Relaxed crystal structures

Cs2InBrF4 (P4/mmm), relaxed in r2SCAN+rVV10:
{"group": "P4/mmm", "cell": {"a": 4.181, "c": 10.781}, "sites": [["In", "1a", 0, 0, 0], ["F", "2f", 0, 0.5, 0], ["F", "2g", 0, 0, 0.187], ["Cs", "2h", 0.5, 0.5, 0.2937], ["Br", "1b", 0, 0, 0.5]]}

Cs2GaBrF4 (P4/mmm), relaxed in r2SCAN+rVV10:
{"group": "P4/mmm", "cell": {"a": 3.941, "c": 10.639}, "sites": [["Ga", "1a", 0, 0, 0], ["F", "2f", 0, 0.5, 0], ["F", "2g", 0, 0, 0.1701], ["Cs", "2h", 0.5, 0.5, 0.2851], ["Br", "1b", 0, 0, 0.5]]}

Rb2GaBrF4 (P4/mmm), relaxed in r2SCAN+rVV10:
{"group": "P4/mmm", "cell": {"a": 3.864, "c": 10.214}, "sites": [["Ga", "1a", 0, 0, 0], ["F", "2f", 0, 0.5, 0], ["F", "2g", 0, 0, 0.1782], ["Rb", "2h", 0.5, 0.5, 0.2888], ["Br", "1b", 0, 0, 0.5]]}

Cs2ZnBrF3 (P4mm), relaxed in r2SCAN+rVV10:
{"group": "P4mm", "cell": {"a": 3.978, "c": 10.162}, "sites": [["Zn", "1a", 0, 0, 0.042], ["F", "2c", 0.5, 0, -0.0037], ["F", "1a", 0, 0, 0.2271], ["Cs", "1b", 0.5, 0.5, 0.3304], ["Br", "1a", 0, 0, 0.5682], ["Cs", "1b", 0.5, 0.5, 0.7741]]}

Cs2AlBrF4 (P4/mmm), relaxed in r2SCAN+rVV10:
{"group": "P4/mmm", "cell": {"a": 3.812, "c": 10.804}, "sites": [["Al", "1a", 0, 0, 0], ["F", "2f", 0, 0.5, 0], ["F", "2g", 0, 0, 0.1607], ["Cs", "2h", 0.5, 0.5, 0.2843], ["Br", "1b", 0, 0, 0.5]]}

Cs2ScBrF4 (P4/mmm), relaxed in r2SCAN+rVV10:
{"group": "P4/mmm", "cell": {"a": 4.08, "c": 10.864}, "sites": [["Sc", "1a", 0, 0, 0], ["F", "2f", 0, 0.5, 0], ["F", "2g", 0, 0, 0.1807], ["Cs", "2h", 0.5, 0.5, 0.2932], ["Br", "1b", 0, 0, 0.5]]}

Cs2LuBrF4 (P4/mmm), relaxed in r2SCAN+rVV10:
{"group": "P4/mmm", "cell": {"a": 4.237, "c": 11.034}, "sites": [["Lu", "1a", 0, 0, 0], ["F", "2f", 0, 0.5, 0], ["F", "2g", 0, 0, 0.1895], ["Cs", "2h", 0.5, 0.5, 0.2998], ["Br", "1b", 0, 0, 0.5]]}

Cs2(HF2)Br (P4/mmm), relaxed in r2SCAN:
{"group": "P4/mmm", "cell": {"a": 4.086, "c": 9.445}, "sites": [["H", "1a", 0, 0, 0], ["F", "2g", 0, 0, 0.1205], ["Cs", "2h", 0.5, 0.5, 0.2591], ["Br", "1b", 0, 0, 0.5]]}

CdBrF (P4/nmm), relaxed in r2SCAN:
{"group": "P4/nmm", "origin": 2, "cell": {"a": 3.727, "c": 8.538}, "sites": [["Cd", "2c", 0.25, 0.25, 0.1619], ["F", "2a", 0.75, 0.25, 0], ["Br", "2c", 0.25, 0.25, 0.6815]]}

Cs2(HF2)Br (P4/mmm), relaxed in r2SCAN+rVV10:
{"group": "P4/mmm", "cell": {"a": 4.03, "c": 9.339}, "sites": [["H", "1a", 0, 0, 0], ["F", "2g", 0, 0, 0.1217], ["Cs", "2h", 0.5, 0.5, 0.2583], ["Br", "1b", 0, 0, 0.5]]}

Cs2(HF2)Br (C2/m), relaxed in r2SCAN+rVV10:
{"group": "C2/m", "cell": {"a": 5.841, "b": 5.722, "c": 8.714, "beta": 98.79}, "sites": [["Cs", "4i", 0.4401, 0, 0.2415], ["H", "2a", 0, 0, 0], ["Br", "2c", 0, 0, 0.5], ["F", "4i", 0.1288, 0, 0.9146]]}
